Relaxed structures: Pm-3m LaCd(100) on P63/mmc GaSe(0001)

5 cells of LaCd(100) on 6 of GaSe(0001), with [010] along [11-20]; the film is strained by +0.0% and −3.8% in the plane and +3.4% along its normal. The learned potential PET-MAD placed the film on the substrate, for up to three pairs of terminations. DFT then relaxed up to 6 Å on each side of the interface, with the rest of the substrate held and the rest of the film rigid, and the same atoms of each slab alone.

The interface (15 Cd, 36 Ga, 15 La and 36 Se atoms), relaxed in r2SCAN+rVV10:
102
Lattice="3.7575 0 0 0 19.5245 0 0 0 48" pbc="T T F"
Se 3.757 2.173 7.331
Se 1.878 5.427 7.331
Se 3.757 8.681 7.331
Se 1.878 11.935 7.331
Se 3.757 15.189 7.331
Se 1.878 18.443 7.331
Ga 1.877 1.087 8.494
Ga 3.755 4.341 8.494
Ga 1.877 7.596 8.494
Ga 3.755 10.85 8.494
Ga 1.877 14.104 8.494
Ga 3.755 17.358 8.494
Ga 1.88 1.085 10.934
Ga 0.001 4.339 10.934
Ga 1.88 7.593 10.934
Ga 0.001 10.847 10.934
Ga 1.88 14.101 10.934
Ga 0.001 17.355 10.934
Se 0 2.169 12.096
Se 1.879 5.423 12.096
Se 0 8.678 12.096
Se 1.879 11.932 12.096
Se 0 15.186 12.096
Se 1.879 18.44 12.096
Se 1.879 1.085 15.355
Se 0 4.339 15.355
Se 1.879 7.593 15.355
Se 0 10.847 15.355
Se 1.879 14.101 15.355
Se 0 17.355 15.355
Ga 0 2.169 16.515
Ga 1.879 5.423 16.515
Ga 0 8.678 16.515
Ga 1.879 11.932 16.515
Ga 0 15.186 16.515
Ga 1.879 18.44 16.515
Ga 0 2.169 18.948
Ga 1.879 5.423 18.948
Ga 0 8.678 18.948
Ga 1.879 11.932 18.948
Ga 0 15.186 18.948
Ga 1.879 18.44 18.948
Se 1.879 1.085 20.108
Se 0 4.339 20.108
Se 1.879 7.593 20.108
Se 0 10.847 20.108
Se 1.879 14.101 20.108
Se 0 17.355 20.108
Se 0 2.169 23.367
Se 1.879 5.423 23.367
Se 0 8.678 23.367
Se 1.879 11.932 23.367
Se 0 15.186 23.367
Se 1.879 18.44 23.367
Ga 1.873 1.083 24.465
Ga 1.881 7.578 24.469
Ga 3.757 10.842 24.505
Ga 0.001 4.391 24.623
Ga 1.881 14.091 24.607
Ga 0.001 17.362 24.552
Ga 1.746 1.179 26.944
Ga 1.95 7.305 26.907
Ga 0.05 11.217 26.907
Ga 0.022 5.224 27.01
Ga 1.917 13.123 27.031
Ga 0.018 16.836 26.98
Se 0.078 8.786 27.759
Se 1.893 18.463 28.071
Se 3.601 2.343 28.214
Se 1.971 14.607 29.116
Se 2.017 10.751 30.033
La 0.044 16.869 29.994
Se 2.029 6.557 30.102
La 1.572 0.835 30.448
La 0.132 4.399 30.48
La 0.128 12.842 30.644
La 0.153 8.65 30.87
Cd 2.116 18.029 32.592
Cd 2.133 2.992 32.844
Cd 2.082 14.765 32.834
Cd 2.091 6.451 32.892
Cd 2.061 10.714 32.922
La 0.194 0.733 34.499
La 0.185 8.657 34.781
La 0.198 12.686 34.776
La 0.235 16.545 34.84
La 0.255 4.719 34.926
Cd 2.094 2.822 36.847
Cd 2.094 6.727 36.847
Cd 2.094 10.632 36.847
Cd 2.094 14.537 36.847
Cd 2.094 18.442 36.847
La 0.21 0.861 38.862
La 0.21 4.766 38.862
La 0.21 8.671 38.862
La 0.21 12.576 38.862
La 0.21 16.481 38.862
Cd 2.091 2.814 40.758
Cd 2.091 6.719 40.758
Cd 2.091 10.624 40.758
Cd 2.091 14.529 40.758
Cd 2.091 18.434 40.758

The strained slab of Pm-3m LaCd(100) alone (15 Cd and 15 La atoms), relaxed in r2SCAN+rVV10:
30
Lattice="3.7575 0 0 0 19.5245 0 0 0 23.04" pbc="T T F"
La 0.209 0.77 6.615
La 0.209 4.675 6.615
La 0.209 8.579 6.615
La 0.209 12.484 6.615
La 0.209 16.389 6.615
Cd 2.088 2.722 8.456
Cd 2.088 6.627 8.456
Cd 2.088 10.532 8.456
Cd 2.088 14.437 8.456
Cd 2.088 18.342 8.456
La 0.21 0.77 10.498
La 0.21 4.675 10.498
La 0.21 8.58 10.498
La 0.21 12.485 10.498
La 0.21 16.389 10.498
Cd 2.088 2.722 12.515
Cd 2.088 6.627 12.515
Cd 2.088 10.532 12.515
Cd 2.088 14.437 12.515
Cd 2.088 18.342 12.515
La 0.205 0.761 14.53
La 0.205 4.666 14.53
La 0.205 8.571 14.53
La 0.205 12.476 14.53
La 0.205 16.381 14.53
Cd 2.086 2.714 16.427
Cd 2.086 6.619 16.427
Cd 2.086 10.524 16.427
Cd 2.086 14.429 16.427
Cd 2.086 18.334 16.427

The interface (15 Cd, 36 Ga, 15 La and 36 Se atoms), relaxed in r2SCAN+rVV10:
102
Lattice="3.7575 0 0 0 19.5245 0 0 0 48" pbc="T T F"
Se 3.757 2.173 7.199
Se 1.878 5.427 7.199
Se 3.757 8.681 7.199
Se 1.878 11.935 7.199
Se 3.757 15.189 7.199
Se 1.878 18.443 7.199
Ga 1.877 1.087 8.362
Ga 3.755 4.341 8.362
Ga 1.877 7.596 8.362
Ga 3.755 10.85 8.362
Ga 1.877 14.104 8.362
Ga 3.755 17.358 8.362
Ga 1.88 1.085 10.803
Ga 0.001 4.339 10.803
Ga 1.88 7.593 10.803
Ga 0.001 10.847 10.803
Ga 1.88 14.101 10.803
Ga 0.001 17.355 10.803
Se 0 2.169 11.964
Se 1.879 5.423 11.964
Se 0 8.678 11.964
Se 1.879 11.932 11.964
Se 0 15.186 11.964
Se 1.879 18.44 11.964
Se 1.879 1.085 15.224
Se 0 4.339 15.224
Se 1.879 7.593 15.224
Se 0 10.847 15.224
Se 1.879 14.101 15.224
Se 0 17.355 15.224
Ga 0 2.169 16.383
Ga 1.879 5.423 16.383
Ga 0 8.678 16.383
Ga 1.879 11.932 16.383
Ga 0 15.186 16.383
Ga 1.879 18.44 16.383
Ga 0 2.169 18.817
Ga 1.879 5.423 18.817
Ga 0 8.678 18.817
Ga 1.879 11.932 18.817
Ga 0 15.186 18.817
Ga 1.879 18.44 18.817
Se 1.879 1.085 19.976
Se 0 4.339 19.976
Se 1.879 7.593 19.976
Se 0 10.847 19.976
Se 1.879 14.101 19.976
Se 0 17.355 19.976
Se 0 2.169 23.236
Se 1.879 5.423 23.236
Se 0 8.678 23.236
Se 1.879 11.932 23.236
Se 0 15.186 23.236
Se 1.879 18.44 23.236
Ga 1.879 1.074 24.381
Ga 0 4.343 24.388
Ga 1.879 7.587 24.387
Ga 0 10.85 24.398
Ga 1.879 14.098 24.398
Ga 0 17.367 24.416
Ga 1.879 1.006 26.805
Ga 0 4.372 26.816
Ga 1.878 7.539 26.814
Ga 0.001 10.881 26.836
Ga 1.879 14.08 26.838
Ga 0.001 17.387 26.876
Se 0.001 2.152 27.903
Se 3.757 8.667 27.95
Se 1.878 5.403 28.047
Se 0 15.187 27.995
Se 1.879 11.924 28.059
Se 1.88 18.439 28.12
Cd 0.03 1.79 30.725
Cd 0.031 8.07 30.788
Cd 0.03 16.082 30.907
Cd 0.03 4.883 31.056
Cd 0.031 13.055 31.076
La 1.906 18.685 32.115
La 1.912 10.56 32.504
La 1.908 2.875 33.141
La 1.909 6.834 33.125
La 1.909 14.689 33.238
Cd 0.03 17.028 34.63
Cd 0.03 0.61 34.689
Cd 0.031 12.376 34.768
Cd 0.031 8.983 34.859
Cd 0.031 4.873 35.037
La 1.909 2.917 36.882
La 1.909 6.822 36.882
La 1.909 10.727 36.882
La 1.909 14.632 36.882
La 1.909 18.537 36.882
Cd 0.035 0.961 38.963
Cd 0.035 4.866 38.963
Cd 0.035 8.771 38.963
Cd 0.035 12.675 38.963
Cd 0.035 16.58 38.963
La 1.912 2.912 40.796
La 1.912 6.817 40.796
La 1.912 10.722 40.796
La 1.912 14.627 40.796
La 1.912 18.532 40.796

The strained slab of Pm-3m LaCd(100) alone (15 Cd and 15 La atoms), relaxed in r2SCAN+rVV10:
30
Lattice="3.7575 0 0 0 19.5245 0 0 0 23.04" pbc="T T F"
Cd 0.029 0.932 6.498
Cd 0.029 4.837 6.498
Cd 0.029 8.742 6.498
Cd 0.029 12.647 6.498
Cd 0.029 16.552 6.498
La 1.908 2.885 8.484
La 1.908 6.79 8.484
La 1.908 10.694 8.484
La 1.908 14.599 8.484
La 1.908 18.504 8.484
Cd 0.029 0.933 10.516
Cd 0.029 4.838 10.516
Cd 0.029 8.743 10.516
Cd 0.029 12.648 10.516
Cd 0.029 16.552 10.516
La 1.907 2.886 12.516
La 1.907 6.791 12.516
La 1.907 10.696 12.516
La 1.907 14.601 12.516
La 1.907 18.505 12.516
Cd 0.032 0.929 14.597
Cd 0.032 4.834 14.597
Cd 0.032 8.739 14.597
Cd 0.032 12.644 14.597
Cd 0.032 16.549 14.597
La 1.909 2.881 16.431
La 1.909 6.786 16.431
La 1.909 10.691 16.431
La 1.909 14.595 16.431
La 1.909 18.5 16.431
